Relaxed crystal structures

TlICl (I4/mmm), relaxed in r2SCAN+rVV10:
{"group": "I4/mmm", "cell": {"a": 6.042, "c": 13.968}, "sites": [["Tl", "4d", 0, 0.5, 0.25], ["I", "4e", 0, 0, 0.0993], ["Cl", "4e", 0, 0, 0.316]]}
